Relaxed crystal structures

Pd3B (Pnma), relaxed in r2SCAN:
{"group": "Pnma", "cell": {"a": 5.482, "b": 7.63, "c": 4.862}, "sites": [["Pd", "4c", 0.0387, 0.25, 0.8412], ["Pd", "8d", 0.1791, 0.0718, 0.3237], ["B", "4c", 0.8886, 0.25, 0.4348]]}

LuPd3 (Pm-3m), relaxed in r2SCAN:
{"group": "Pm-3m", "cell": {"a": 4.049}, "sites": [["Lu", "1a", 0, 0, 0], ["Pd", "3c", 0, 0.5, 0.5]]}

HfIrPd2 (P4/mmm), relaxed in r2SCAN:
{"group": "P4/mmm", "cell": {"a": 3.928, "c": 4.046}, "sites": [["Hf", "1a", 0, 0, 0], ["Ir", "1c", 0.5, 0.5, 0], ["Pd", "2e", 0, 0.5, 0.5]]}

Re4OsPd3 (P-6m2), relaxed in r2SCAN:
{"group": "P-6m2", "cell": {"a": 2.758, "c": 17.771}, "sites": [["Os", "1a", 0, 0, 0], ["Re", "2h", "1/3", "2/3", 0.1233], ["Re", "2g", 0, 0, 0.2462], ["Pd", "2h", "1/3", "2/3", 0.3696], ["Pd", "1f", "2/3", "1/3", 0.5]]}

Re2Pd (P-3m1), no spin, relaxed in r2SCAN:
{"group": "P-3m1", "cell": {"a": 2.769, "c": 13.332}, "sites": [["Pd", "2d", "1/3", "2/3", 0.0881], ["Re", "2d", "2/3", "1/3", 0.2549], ["Re", "2d", "1/3", "2/3", 0.4133]]}

Re5Os3Pd4 (P3m1), relaxed in r2SCAN:
{"group": "P3m1", "cell": {"a": 2.752, "c": 26.564}, "sites": [["Pd", "1a", 0, 0, 0], ["Re", "1b", "1/3", "2/3", 0.0853], ["Os", "1a", 0, 0, 0.1664], ["Re", "1b", "1/3", "2/3", 0.2479], ["Pd", "1a", 0, 0, 0.3303], ["Pd", "1c", "2/3", "1/3", 0.4177], ["Pd", "1a", 0, 0, 0.505], ["Re", "1b", "1/3", "2/3", 0.5878], ["Os", "1a", 0, 0, 0.6685], ["Re", "1b", "1/3", "2/3", 0.7511], ["Os", "1a", 0, 0, 0.8336], ["Re", "1b", "1/3", "2/3", 0.914]]}

Re5Os3Pd4 (R3m), relaxed in r2SCAN:
{"group": "R3m", "cell": {"a": 2.757, "c": 79.623}, "sites": [["Re", "3a", 0, 0, 0], ["Os", "3a", 0, 0, 0.3599], ["Re", "3a", 0, 0, 0.0548], ["Re", "3a", 0, 0, 0.4154], ["Os", "3a", 0, 0, 0.1101], ["Re", "3a", 0, 0, 0.4703], ["Os", "3a", 0, 0, 0.1649], ["Re", "3a", 0, 0, 0.525], ["Pd", "3a", 0, 0, 0.2192], ["Pd", "3a", 0, 0, 0.5815], ["Pd", "3a", 0, 0, 0.9435], ["Pd", "3a", 0, 0, 0.3058]]}

Re5Os3Pd4 (R3m), no spin, relaxed in r2SCAN:
{"group": "R3m", "cell": {"a": 2.751, "c": 79.739}, "sites": [["Pd", "3a", 0, 0, 0], ["Re", "3a", 0, 0, 0.6952], ["Os", "3a", 0, 0, 0.0556], ["Re", "3a", 0, 0, 0.7494], ["Pd", "3a", 0, 0, 0.1102], ["Pd", "3a", 0, 0, 0.4726], ["Pd", "3a", 0, 0, 0.8349], ["Re", "3a", 0, 0, 0.1958], ["Os", "3a", 0, 0, 0.8893], ["Re", "3a", 0, 0, 0.2502], ["Os", "3a", 0, 0, 0.9444], ["Re", "3a", 0, 0, 0.3045]]}

Re5Os3Pd4 (P3m1), no spin, relaxed in r2SCAN:
{"group": "P3m1", "cell": {"a": 2.749, "c": 26.694}, "sites": [["Re", "1a", 0, 0, 0], ["Os", "1b", "1/3", "2/3", 0.0806], ["Re", "1a", 0, 0, 0.164], ["Re", "1b", "1/3", "2/3", 0.2461], ["Os", "1a", 0, 0, 0.3292], ["Re", "1b", "1/3", "2/3", 0.4097], ["Os", "1a", 0, 0, 0.4923], ["Re", "1b", "1/3", "2/3", 0.5735], ["Pd", "1c", "2/3", "1/3", 0.6573], ["Pd", "1a", 0, 0, 0.7435], ["Pd", "1b", "1/3", "2/3", 0.8297], ["Pd", "1c", "2/3", "1/3", 0.9159]]}

W2Os3Pd3 (P-6m2), relaxed in r2SCAN:
{"group": "P-6m2", "cell": {"a": 2.764, "c": 17.849}, "sites": [["Os", "1a", 0, 0, 0], ["Os", "2h", "1/3", "2/3", 0.1205], ["W", "2g", 0, 0, 0.2458], ["Pd", "2h", "1/3", "2/3", 0.3692], ["Pd", "1f", "2/3", "1/3", 0.5]]}
